Relaxed point defects in Ba3TaAs3O (Pnma)

Each is one defect in a periodic cell, named by the atoms that it adds and removes. Nearby atoms may have rearranged, and its site needn't be the most stable one. Unless it was free, the lattice is the bulk crystal's, which may come from another functional.

Hf in place of one Ta atom (As48Ba48HfO16Ta15, charge -1), relaxed in r2SCAN+rVV10:
128
Lattice="13.4936 11.1126 0 13.4936 -11.1126 0 0 11.1126 -13.4978" pbc="T T T"
Ta 9.022 8.333 -12.88
Ta 15.766 8.336 -12.878
Ta 22.516 8.338 -12.88
Ta 15.766 19.444 -12.879
O 4.138 8.333 -12.778
O 10.886 8.332 -12.776
O 17.631 8.335 -12.778
O 10.886 19.451 -12.776
As 8.346 6.172 -11.905
As 15.091 6.18 -11.905
As 21.84 6.175 -11.906
As 1.598 10.488 -11.903
As 8.344 10.495 -11.907
As 15.091 10.498 -11.9
As 21.837 10.498 -11.906
As 15.091 17.279 -11.904
Ba 15.008 2.778 -11.77
Ba 8.264 13.891 -11.765
Ba 15.008 13.889 -11.788
Ba 21.764 13.891 -11.771
As 11.64 2.78 -11.706
As 18.415 2.777 -11.717
Ba 5.028 6.065 -11.724
Ba 11.779 6.061 -11.716
Ba 18.518 6.066 -11.72
Ba 5.024 10.602 -11.719
Ba 11.775 10.604 -11.721
Ba 18.521 10.603 -11.721
Ba 25.272 10.61 -11.716
As 11.645 13.891 -11.689
As 18.397 13.89 -11.695
Ba 11.776 17.179 -11.721
As 8.281 2.78 -8.551
As 15.044 2.778 -8.609
As 15.025 13.89 -8.564
Ba 15.145 -0.491 -8.494
Ba 11.679 2.779 -8.451
Ba 18.366 2.778 -8.492
As 21.771 2.78 -8.547
Ba 15.144 6.047 -8.496
Ba 1.653 6.064 -8.53
Ba 8.406 6.057 -8.527
Ba 21.888 6.063 -8.527
Ba 8.396 10.605 -8.526
Ba 15.148 10.603 -8.527
Ba 21.9 10.612 -8.526
Ba 11.636 13.891 -8.479
Ba 18.385 13.891 -8.476
As 18.47 6.187 -8.354
As 4.977 10.481 -8.352
As 11.706 -0.635 -8.346
As 4.973 6.164 -8.348
As 11.705 6.19 -8.343
As 25.205 6.156 -8.347
As 11.713 10.512 -8.349
As 18.465 10.505 -8.346
O 14.246 -2.792 -7.476
O 7.518 8.327 -7.478
O 14.246 8.347 -7.476
O 21.011 8.34 -7.479
Ta 12.384 -2.793 -7.371
Ta 5.653 8.326 -7.375
Ta 12.384 8.349 -7.371
Ta 19.146 8.342 -7.376
Ta 7.851 2.778 -6.13
Hf 14.62 2.778 -6.081
Ta 21.319 2.779 -6.129
Ta 14.593 13.891 -6.141
O 5.986 2.779 -6.029
O 12.7 2.778 -6.005
O 19.456 2.779 -6.03
O 12.729 13.892 -6.034
As 8.521 0.613 -5.16
As 22.016 0.62 -5.164
As 1.782 4.927 -5.157
As 8.521 4.941 -5.155
As 22.016 4.937 -5.161
As 15.272 11.743 -5.154
As 15.272 0.492 -5.108
As 15.27 5.064 -5.107
Ba 8.6 -2.778 -5.026
As 11.944 -2.799 -4.953
Ba 15.343 -2.781 -5.022
Ba 5.092 0.51 -4.98
Ba 11.858 0.515 -4.975
Ba 18.56 0.496 -4.977
Ba 5.094 5.046 -4.977
Ba 11.86 5.042 -4.971
Ba 25.331 5.043 -4.975
Ba 18.56 5.06 -4.977
As 5.226 8.321 -4.955
Ba 8.602 8.333 -5.026
Ba 15.342 8.336 -5.022
As 18.718 8.344 -4.956
As 11.945 8.358 -4.953
Ba 11.836 11.628 -4.976
Ba 15.21 -6.067 -1.777
As 8.586 -2.777 -1.802
As 15.333 -2.789 -1.797
Ba 1.718 0.509 -1.777
Ba 8.471 0.508 -1.785
Ba 15.218 0.503 -1.797
Ba 21.96 0.508 -1.79
Ba 8.469 5.049 -1.782
Ba 21.957 5.049 -1.788
Ba 15.217 5.052 -1.795
As 8.586 8.336 -1.802
As 15.334 8.345 -1.798
Ba 5.223 -2.78 -1.735
Ba 11.975 -2.778 -1.735
Ba 18.716 -2.775 -1.735
Ba 11.975 8.336 -1.735
As 11.891 -6.17 -1.598
As 5.156 0.612 -1.605
As 11.891 0.616 -1.578
As 18.659 0.615 -1.583
As 25.387 0.616 -1.598
As 5.151 4.946 -1.602
As 11.892 4.943 -1.572
As 18.654 4.94 -1.583
O 16.113 -8.335 -0.737
O 9.35 2.779 -0.72
O 16.109 2.777 -0.731
O 22.843 2.778 -0.731
Ta 11.214 -8.334 -0.625
Ta 4.483 2.778 -0.634
Ta 11.214 2.779 -0.611
Ta 17.971 2.777 -0.62
